Relaxed structures from a DFT study of interstitial Cu at the As core of the 90° Shockley partial in GaAs (F-43m)

They can include metastable forms and reference structures, such as a clean host or a free molecule. Learned potentials proposed many of the starting structures, and made any amorphous part.

The defect in the dipole's cell (As288CuGa288, charge -2, net moment 1 μB), relaxed in r2SCAN:
577
Lattice="19.6274 -19.6999 0.0151 21.968 19.6999 -0.0305 0 0 16.0337" pbc="T T T"
As 20.425 -16.832 0.043
Ga 22.712 -15.992 0.03
As 15.67 -13.552 0.02
As 22.616 -13.536 0.017
Ga 17.987 -12.725 0.02
Ga 24.897 -12.667 0.005
As 10.971 -10.268 0.009
As 17.965 -10.263 0.013
As 24.878 -10.226 0.001
Ga 20.284 -9.44 0.009
As 20.324 -6.984 0.009
Ga 15.701 -6.157 0.004
Ga 22.643 -6.151 0.004
Ga 29.514 -6.177 0.001
Ga 8.604 -6.125 0.011
As 8.518 -3.663 0.018
As 15.826 -3.697 0.001
As 22.76 -3.698 0.009
Ga 3.839 -2.867 0.024
Ga 18.188 -2.882 0.006
Ga 25.082 -2.858 -0.008
As 18.512 -0.436 0.006
As 25.364 -0.414 -0.01
As 38.284 -0.443 0.032
Ga 20.839 0.411 -0.002
As 35.427 2.825 0.02
As 21.126 2.86 -0.007
Ga 16.631 3.747 -0.009
Ga 37.744 3.685 0.02
As 23.575 6.154 -0.013
Ga 19.003 6.983 -0.01
As 19.032 9.427 -0.011
As 25.947 9.437 -0.017
Ga 21.33 10.257 -0.014
Ga 28.272 10.259 -0.023
As 14.429 12.63 -0.021
As 21.304 12.707 -0.011
As 28.255 12.725 -0.02
Ga 23.603 13.538 -0.011
As 23.512 15.991 -0.006
Ga 18.893 16.795 -0.011
Ga 31.873 -3.038 0.054
As 3.503 -0.414 0.104
Ga 1.164 0.416 0.085
Ga 7.919 0.416 0.065
Ga 13.878 0.619 0.262
As 32.434 -0.655 0.366
Ga 11.629 0.619 1.322
As 34.638 -0.655 1.668
Ga 12.178 -6.068 1.945
As 12.24 -3.58 1.858
As 10.957 2.939 1.899
Ga 8.7 7.033 1.947
As 16.945 -16.894 2.045
Ga 19.243 -16.018 2.047
As 19.145 -13.561 2.025
As 26.044 -13.492 1.992
Ga 14.439 -12.788 2.022
Ga 21.453 -12.723 2.019
As 14.455 -10.295 2.013
As 21.434 -10.267 2.011
As 28.306 -10.237 1.986
Ga 16.786 -9.459 2.019
Ga 30.612 -9.473 1.998
Ga 9.811 -9.405 2.017
Ga 23.738 -9.422 2.009
As 16.836 -6.986 2.023
As 23.78 -6.972 2.007
As 30.606 -7.047 2.002
As 9.831 -6.909 2.012
Ga 32.918 -6.346 2.023
Ga 19.173 -6.167 2.016
Ga 26.089 -6.141 1.997
As 32.911 -3.941 2.041
As 5.05 -3.675 2.03
As 19.3 -3.707 2.024
As 26.194 -3.691 1.998
Ga 35.138 -3.051 1.966
Ga 21.64 -2.867 2.013
Ga 28.51 -2.876 1.998
Ga 14.676 -2.826 1.983
As 21.918 -0.417 2.02
As 28.725 -0.422 1.959
Ga 17.475 0.41 2.026
Ga 24.266 0.424 1.995
Ga 31.024 0.391 2.033
As 31.612 2.801 1.999
As 4.244 2.875 2.011
As 17.703 2.864 1.997
As 24.596 2.873 1.989
Ga 34.053 3.555 1.988
Ga 20.012 3.691 2
Ga 26.965 3.681 1.964
Ga 6.49 3.769 1.967
Ga 13.203 3.825 1.969
As 20.125 6.146 1.994
As 34.065 6.059 1.979
As 13.265 6.243 1.992
As 27.062 6.151 1.982
Ga 15.577 6.974 1.989
Ga 22.436 6.978 1.992
Ga 29.409 6.955 1.97
As 15.592 9.402 1.98
As 22.478 9.435 1.992
As 29.452 9.44 1.979
Ga 17.881 10.232 1.991
Ga 24.793 10.265 1.99
As 17.854 12.674 1.987
As 24.777 12.725 1.992
Ga 20.137 13.518 1.989
Ga 27.092 13.563 1.992
As 20.041 15.962 1.993
Ga 22.313 16.809 1.99
As 21.98 19.258 2.018
Ga 7.364 -2.799 2.066
As 15.181 -0.409 2.062
Ga 39.243 0.333 2.136
Ga 4.685 0.43 2.083
As 7.065 -0.341 2.209
As 11.751 -0.367 3.651
Ga 11.186 -2.763 3.917
Ga 9.852 3.816 3.931
As 9.842 6.244 3.941
As 20.442 -16.841 4.03
Ga 22.725 -15.989 4.027
As 15.593 -13.673 4.021
As 22.619 -13.537 4.018
Ga 17.93 -12.793 4.022
Ga 24.909 -12.696 4.009
As 10.969 -10.279 4.019
As 17.941 -10.315 4.016
As 24.882 -10.245 4.008
Ga 20.265 -9.468 4.014
Ga 13.291 -9.416 4.006
Ga 27.181 -9.418 3.995
As 20.323 -7.005 4.013
As 27.204 -6.973 4.002
As 13.32 -6.921 3.985
Ga 22.642 -6.155 4.009
Ga 29.512 -6.185 4.004
Ga 15.674 -6.13 4.023
Ga 8.679 -6.017 4.024
As 36.307 -3.765 3.994
As 15.768 -3.66 4.034
As 22.772 -3.7 4.01
As 29.572 -3.736 4.008
As 8.709 -3.506 4.033
Ga 31.872 -2.965 4.012
Ga 3.809 -2.884 4.021
Ga 18.148 -2.866 4.021
Ga 25.096 -2.857 4.004
As 32.008 -0.49 4.03
As 37.948 -0.471 4.027
As 3.482 -0.428 4.026
As 25.367 -0.406 4.005
Ga 34.342 0.322 3.992
Ga 1.156 0.4 4.016
Ga 20.81 0.414 4.034
Ga 27.704 0.429 3.999
As 35.175 2.685 4.002
As 14.277 2.875 3.958
As 21.131 2.863 4.005
As 28.074 2.873 4.002
As 7.572 3.001 3.994
Ga 37.638 3.518 4.001
Ga 16.577 3.68 3.998
Ga 23.467 3.703 3.998
Ga 30.456 3.669 4.001
As 16.681 6.132 3.997
As 30.548 6.138 3.997
As 23.585 6.164 3.996
Ga 32.905 6.922 3.993
Ga 12.135 7.027 3.994
Ga 18.983 6.954 3.998
Ga 25.917 6.989 3.991
As 12.134 9.45 3.992
As 19.019 9.405 3.993
As 25.968 9.458 3.993
Ga 14.458 10.169 3.992
Ga 21.319 10.242 3.996
Ga 28.298 10.298 3.987
As 14.456 12.581 3.989
As 21.291 12.694 3.993
As 28.313 12.782 3.99
Ga 16.707 13.491 3.988
Ga 23.59 13.524 3.993
As 23.487 15.975 3.992
Ga 18.932 16.876 3.993
As 18.469 -0.418 4.078
Ga 14.049 0.404 4.054
Ga 8.082 0.617 4.285
Ga 10.324 0.613 5.346
Ga 39.295 0.332 5.884
As 10.939 2.938 5.912
As 16.946 -16.898 6.02
Ga 19.244 -16.021 6.017
As 19.145 -13.563 6.022
As 26.04 -13.494 6.025
Ga 14.436 -12.791 6.016
Ga 21.454 -12.725 6.019
As 14.454 -10.299 6.003
As 21.433 -10.267 6.018
As 28.306 -10.246 5.994
Ga 16.786 -9.468 6.014
Ga 30.607 -9.467 6.007
Ga 9.811 -9.408 6.024
Ga 23.738 -9.421 6.008
As 16.841 -6.998 6.009
As 23.778 -6.969 6.013
As 30.606 -7.044 6.007
As 9.83 -6.913 6.026
Ga 32.922 -6.36 5.989
Ga 19.176 -6.174 6.012
Ga 12.174 -6.07 6.008
Ga 26.089 -6.139 6.008
As 32.927 -3.96 5.965
As 5.022 -3.703 6.016
As 19.306 -3.715 6.009
As 26.192 -3.688 6.014
As 12.229 -3.578 6.006
Ga 35.157 -3.08 6.032
Ga 21.645 -2.875 6.01
Ga 28.506 -2.873 6.015
Ga 7.325 -2.821 6.017
As 21.935 -0.425 6.014
As 28.729 -0.417 6.047
Ga 24.253 0.433 6.001
Ga 31.034 0.41 6.031
As 31.6 2.818 6.02
As 4.233 2.881 6.018
As 17.683 2.857 6.011
As 24.588 2.879 6.011
Ga 34.044 3.554 6.011
Ga 13.229 3.729 5.971
Ga 20.004 3.68 6.008
Ga 26.948 3.702 6.023
Ga 6.493 3.767 6.022
As 20.12 6.138 6.004
As 34.061 6.058 6.011
As 13.254 6.176 5.986
As 27.056 6.166 6.006
Ga 8.702 7.02 5.96
Ga 15.559 6.956 6.002
Ga 22.434 6.969 6.004
Ga 29.397 6.982 6.008
As 15.585 9.391 6.007
As 22.474 9.427 6.001
As 29.446 9.457 6
Ga 17.878 10.221 5.995
Ga 24.789 10.253 6
As 17.857 12.665 5.989
As 24.766 12.711 5.996
Ga 20.14 13.516 5.998
Ga 27.079 13.541 5.991
As 20.05 15.961 5.989
Ga 22.323 16.811 5.998
As 22.039 19.267 5.995
Ga 14.635 -2.795 6.06
As 6.784 -0.405 6.098
Ga 4.5 0.423 6.055
Ga 17.304 0.414 6.081
As 14.911 -0.341 6.204
As 34.678 -0.686 6.301
As 32.508 -0.672 7.642
As 10.203 -0.392 7.654
Ga 31.904 -3.045 7.946
Ga 10.827 -2.787 7.917
Ga 9.867 3.789 7.93
As 20.426 -16.833 8.028
Ga 22.713 -15.992 8.03
As 15.663 -13.56 8.022
As 22.618 -13.536 8.024
Ga 17.982 -12.73 8.025
Ga 24.899 -12.666 8.016
As 10.971 -10.272 8.033
As 17.961 -10.268 8.024
As 24.879 -10.225 8.014
Ga 13.304 -9.444 8.01
Ga 20.281 -9.443 8.021
Ga 27.183 -9.412 7.999
As 13.353 -6.964 7.989
As 20.322 -6.985 8.022
As 27.211 -6.97 8.008
Ga 15.7 -6.158 8.016
Ga 22.64 -6.152 8.018
Ga 29.519 -6.177 8.011
Ga 8.603 -6.125 8.032
As 36.3 -3.835 8.035
As 8.517 -3.664 8.037
As 15.826 -3.699 8.014
As 22.756 -3.699 8.021
As 29.582 -3.734 8.013
Ga 3.838 -2.869 8.034
Ga 18.187 -2.883 8.02
Ga 25.077 -2.859 8.018
As 18.514 -0.437 8.021
As 25.304 -0.408 8.015
As 38.318 -0.446 7.978
Ga 1.163 0.414 8.044
Ga 20.841 0.411 8.018
Ga 27.624 0.419 8.048
Ga 36.023 0.397 8.007
As 35.414 2.805 7.978
As 7.625 2.891 8.004
As 21.127 2.861 8.017
As 28.088 2.858 8.03
As 14.347 3.002 8.009
Ga 16.634 3.748 8.013
Ga 23.463 3.694 8.025
Ga 30.485 3.656 8.038
Ga 37.736 3.677 7.982
As 30.553 6.136 8.018
As 9.837 6.222 7.96
As 16.708 6.18 8.011
As 23.577 6.153 8.014
Ga 32.907 6.93 8.015
Ga 12.134 7.004 7.986
Ga 19.004 6.985 8.007
Ga 25.907 6.972 8.021
As 12.132 9.435 7.99
As 19.031 9.429 8.004
As 25.946 9.436 8.011
Ga 14.441 10.203 8.007
Ga 21.33 10.256 8.006
Ga 28.272 10.257 8.015
As 14.431 12.631 8.01
As 21.302 12.707 8.003
As 28.254 12.724 8.005
Ga 16.723 13.435 8.009
Ga 23.602 13.537 8.003
As 23.51 15.99 8.001
Ga 18.905 16.789 7.994
As 3.502 -0.415 8.1
Ga 7.915 0.414 8.083
Ga 13.878 0.621 8.282
Ga 11.629 0.619 9.338
As 12.242 -3.581 9.874
As 10.957 2.941 9.918
As 16.972 -16.83 10.028
Ga 19.274 -15.995 10.034
As 19.164 -13.54 10.03
As 26.046 -13.488 10.005
Ga 14.473 -12.754 10.032
Ga 21.467 -12.714 10.027
As 14.469 -10.271 10.024
As 21.439 -10.26 10.024
As 28.316 -10.226 9.999
Ga 30.625 -9.453 10.007
Ga 9.813 -9.405 10.041
Ga 16.8 -9.442 10.031
Ga 23.741 -9.422 10.023
As 16.841 -6.974 10.036
As 23.776 -6.974 10.02
As 30.626 -7.022 10.014
As 9.832 -6.908 10.031
Ga 19.179 -6.16 10.03
Ga 32.925 -6.239 10.025
Ga 12.18 -6.069 9.96
Ga 26.083 -6.147 10.012
As 32.909 -3.804 10.039
As 5.046 -3.67 10.046
As 19.302 -3.702 10.038
As 26.187 -3.703 10.011
Ga 35.189 -3.002 10.039
Ga 21.642 -2.865 10.031
Ga 28.497 -2.876 10.024
Ga 14.679 -2.825 9.998
As 28.739 -0.456 9.978
As 21.912 -0.415 10.046
Ga 17.478 0.406 10.045
Ga 24.257 0.422 10.05
Ga 39.358 0.424 10.002
As 31.779 2.781 9.964
As 4.236 2.879 10.022
As 17.703 2.861 10.017
As 24.604 2.87 10.032
Ga 34.189 3.566 10.007
Ga 20.01 3.69 10.022
Ga 6.487 3.772 9.981
Ga 13.202 3.829 9.986
As 20.124 6.145 10.012
As 27.067 6.146 10.028
As 34.115 6.068 10.004
As 13.264 6.247 10.011
Ga 29.417 6.945 10.043
Ga 8.703 7.042 9.96
Ga 15.573 6.985 10.013
Ga 22.434 6.978 10.016
As 15.588 9.417 10.013
As 22.478 9.436 10.011
As 29.455 9.434 10.02
Ga 17.886 10.222 10.014
Ga 24.791 10.269 10.013
As 17.866 12.66 10.019
As 24.775 12.73 10.011
Ga 20.144 13.518 10.008
Ga 27.09 13.568 10.013
As 20.05 15.969 10.006
Ga 22.325 16.81 10.002
As 22.04 19.27 10.01
Ga 7.361 -2.795 10.083
As 35.194 -0.532 10.075
As 15.184 -0.409 10.078
Ga 32.865 -0.089 10.052
Ga 4.673 0.434 10.091
Ga 26.982 3.673 10.057
As 7.054 -0.338 10.226
Cu 30.691 0.731 10.343
As 11.751 -0.366 11.664
Ga 11.188 -2.762 11.932
Ga 9.848 3.823 11.947
As 20.434 -16.824 12.047
Ga 22.723 -15.988 12.044
As 15.689 -13.538 12.037
As 22.617 -13.537 12.034
Ga 18.004 -12.717 12.037
Ga 24.907 -12.703 12.025
As 10.979 -10.282 12.034
As 17.976 -10.259 12.032
As 24.874 -10.257 12.024
Ga 13.3 -9.409 12.021
Ga 20.293 -9.438 12.03
Ga 27.17 -9.44 12.01
As 20.334 -6.983 12.029
As 27.177 -7.008 12.017
As 13.324 -6.915 12
Ga 29.478 -6.234 12.017
Ga 15.679 -6.125 12.039
Ga 22.65 -6.146 12.025
Ga 8.679 -6.012 12.041
As 29.493 -3.822 12.029
As 36.303 -3.785 12.048
As 15.771 -3.656 12.05
As 22.773 -3.697 12.025
As 8.709 -3.501 12.049
Ga 31.755 -2.995 12.044
Ga 3.81 -2.875 12.04
Ga 18.153 -2.865 12.039
Ga 25.096 -2.86 12.025
As 3.482 -0.418 12.047
As 25.383 -0.419 12.037
Ga 1.163 0.425 12.039
As 28.161 2.792 12.034
As 35.463 2.847 12.025
As 14.274 2.874 11.974
As 21.128 2.863 12.026
As 7.566 3.008 12.011
Ga 30.613 3.514 12.032
Ga 16.573 3.679 12.014
Ga 23.463 3.7 12.026
Ga 37.774 3.705 12.013
As 30.597 6.045 12.029
As 16.679 6.131 12.013
As 23.583 6.163 12.018
As 9.842 6.253 11.957
Ga 18.983 6.949 12.016
Ga 32.929 6.916 12.009
Ga 12.135 7.042 12.011
Ga 25.913 6.994 12.018
As 19.023 9.398 12.014
As 12.133 9.468 12.01
As 25.967 9.463 12.014
Ga 14.444 10.227 12.011
Ga 21.318 10.244 12.014
Ga 28.298 10.304 12.012
As 14.436 12.658 12.012
As 21.294 12.699 12.012
As 28.313 12.788 12.01
Ga 16.722 13.474 12.021
Ga 23.591 13.531 12.012
As 23.488 15.986 12.012
Ga 18.919 16.81 12.018
As 18.471 -0.418 12.1
As 38.365 -0.421 12.054
Ga 27.766 0.313 12.083
Ga 14.047 0.402 12.068
Ga 20.811 0.413 12.062
Ga 36.08 0.446 12.075
As 31.489 -0.583 12.156
Ga 8.074 0.622 12.304
Ga 10.317 0.615 13.353
As 10.935 2.939 13.926
As 19.164 -13.54 14.048
As 26.04 -13.489 14.045
Ga 14.497 -12.727 14.04
Ga 21.468 -12.716 14.043
As 14.481 -10.253 14.024
As 21.437 -10.261 14.038
As 28.314 -10.236 14.013
Ga 9.814 -9.409 14.033
Ga 16.811 -9.438 14.035
Ga 23.739 -9.424 14.027
Ga 30.617 -9.444 14.03
As 16.853 -6.976 14.03
As 23.772 -6.977 14.031
As 30.617 -7.018 14.028
As 9.831 -6.913 14.04
Ga 32.921 -6.25 14.03
Ga 19.188 -6.161 14.032
Ga 26.079 -6.155 14.025
Ga 12.176 -6.07 14.025
As 32.901 -3.825 14.026
As 5.021 -3.695 14.035
As 19.313 -3.706 14.03
As 26.175 -3.717 14.031
As 12.23 -3.579 14.022
Ga 21.653 -2.871 14.03
Ga 35.136 -2.929 14.015
Ga 7.324 -2.815 14.034
Ga 28.461 -2.84 14.019
As 29.002 -0.488 14.023
As 34.961 -0.464 13.969
As 21.947 -0.424 14.038
Ga 24.274 0.42 14.024
As 4.225 2.886 14.042
As 17.678 2.853 14.025
As 24.609 2.871 14.018
Ga 13.225 3.732 13.985
Ga 19.997 3.678 14.024
Ga 26.985 3.68 13.999
Ga 34.224 3.652 14.039
Ga 6.488 3.771 14.041
As 20.117 6.136 14.022
As 34.144 6.126 14.016
As 13.251 6.18 14.001
As 27.067 6.151 14.011
Ga 8.705 7.027 13.979
Ga 15.555 6.965 14.01
Ga 22.429 6.972 14.017
Ga 29.416 6.95 13.999
As 15.581 9.403 14.009
As 22.473 9.43 14.016
As 29.455 9.437 14.007
Ga 17.881 10.214 14.014
Ga 24.786 10.261 14.014
As 17.868 12.654 14.013
As 24.765 12.718 14.014
Ga 20.146 13.518 14.019
Ga 27.077 13.55 14.007
As 20.059 15.972 14.023
Ga 22.334 16.817 14.027
As 22.091 19.282 14.048
As 16.973 -16.83 14.069
Ga 19.275 -15.997 14.061
Ga 14.636 -2.797 14.078
As 6.776 -0.4 14.119
Ga 32.628 0.339 14.107
Ga 4.492 0.428 14.085
Ga 17.3 0.411 14.098
Ga 39.398 0.426 14.079
As 31.905 2.753 14.059
As 14.909 -0.343 14.219
As 10.207 -0.39 15.664
Ga 10.828 -2.786 15.932
Ga 27.729 0.36 15.905
Ga 9.866 3.79 15.946
Ga 13.306 -9.441 16.033
Ga 27.181 -9.415 16.018
As 13.353 -6.961 16.01
As 27.208 -6.975 16.027
As 36.28 -3.806 15.996
As 29.557 -3.739 16.021
Ga 35.985 0.403 15.966
As 28.118 2.825 15.995
As 7.625 2.892 16.02
As 14.344 3.002 16.022
Ga 30.526 3.593 15.985
Ga 23.462 3.695 16.016
As 30.574 6.091 15.994
As 9.836 6.223 15.978
As 16.706 6.179 16.017
Ga 32.913 6.936 16.007
Ga 12.134 7.006 16.004
Ga 25.906 6.974 16.013
As 12.131 9.437 16.01
Ga 14.441 10.202 16.012
Ga 16.713 13.458 16.005
